Relaxed crystal structures

TbAl4 (Imma), relaxed in r2SCAN:
{"group": "Imma", "cell": {"a": 4.409, "b": 6.274, "c": 13.625}, "sites": [["Tb", "4e", 0, 0.25, 0.3865], ["Al", "4a", 0, 0, 0], ["Al", "4e", 0, 0.25, 0.6132], ["Al", "8h", 0, 0.0379, 0.802]]}

GaAl7 (Fm-3m), relaxed in r2SCAN:
{"group": "Fm-3m", "cell": {"a": 8}, "sites": [["Ga", "4a", 0, 0, 0], ["Al", "4b", 0.5, 0.5, 0.5], ["Al", "24d", 0, 0.25, 0.25]]}

GaAl6 (R-3m), relaxed in r2SCAN:
{"group": "R-3m", "cell": {"a": 2.816, "c": 48.987}, "sites": [["Ga", "3a", 0, 0, 0], ["Al", "6c", 0, 0, 0.1431], ["Al", "6c", 0, 0, 0.2847], ["Al", "6c", 0, 0, 0.4292]]}

GaAl7 (P4/mmm), relaxed in r2SCAN:
{"group": "P4/mmm", "cell": {"a": 2.839, "c": 15.862}, "sites": [["Ga", "1a", 0, 0, 0], ["Al", "2h", 0.5, 0.5, 0.1275], ["Al", "2g", 0, 0, 0.2507], ["Al", "2h", 0.5, 0.5, 0.3749], ["Al", "1b", 0, 0, 0.5]]}

GaAl4 (Cmcm), relaxed in r2SCAN:
{"group": "Cmcm", "cell": {"a": 2.797, "b": 40.663, "c": 2.856}, "sites": [["Ga", "4c", 0, 0.0291, 0.25], ["Al", "4c", 0, 0.4216, 0.25], ["Al", "4c", 0, 0.1272, 0.25], ["Al", "4c", 0, 0.3236, 0.25], ["Al", "4c", 0, 0.2254, 0.25]]}

GaAl4 (Cmcm), relaxed in PBEsol:
{"group": "Cmcm", "cell": {"a": 2.822, "b": 40.614, "c": 2.872}, "sites": [["Ga", "4c", 0, 0.0285, 0.25], ["Al", "4c", 0, 0.4223, 0.25], ["Al", "4c", 0, 0.1268, 0.25], ["Al", "4c", 0, 0.324, 0.25], ["Al", "4c", 0, 0.2252, 0.25]]}

Ga3Al7 (I-4m2), relaxed in r2SCAN:
{"group": "I-4m2", "cell": {"a": 2.827, "c": 41.312}, "sites": [["Ga", "2a", 0, 0, 0], ["Ga", "4f", 0, 0.5, 0.0572], ["Al", "4f", 0, 0.5, 0.8943], ["Al", "4f", 0, 0.5, 0.1535], ["Al", "4f", 0, 0.5, 0.7983], ["Al", "2c", 0, 0.5, 0.25]]}

Ga2Al7 (Cmmm), relaxed in r2SCAN:
{"group": "Cmmm", "cell": {"a": 2.838, "b": 36.753, "c": 2.806}, "sites": [["Ga", "4i", 0, 0.218, 0], ["Al", "2a", 0, 0, 0], ["Al", "4j", 0, 0.4457, 0.5], ["Al", "4i", 0, 0.1089, 0], ["Al", "4j", 0, 0.3366, 0.5]]}
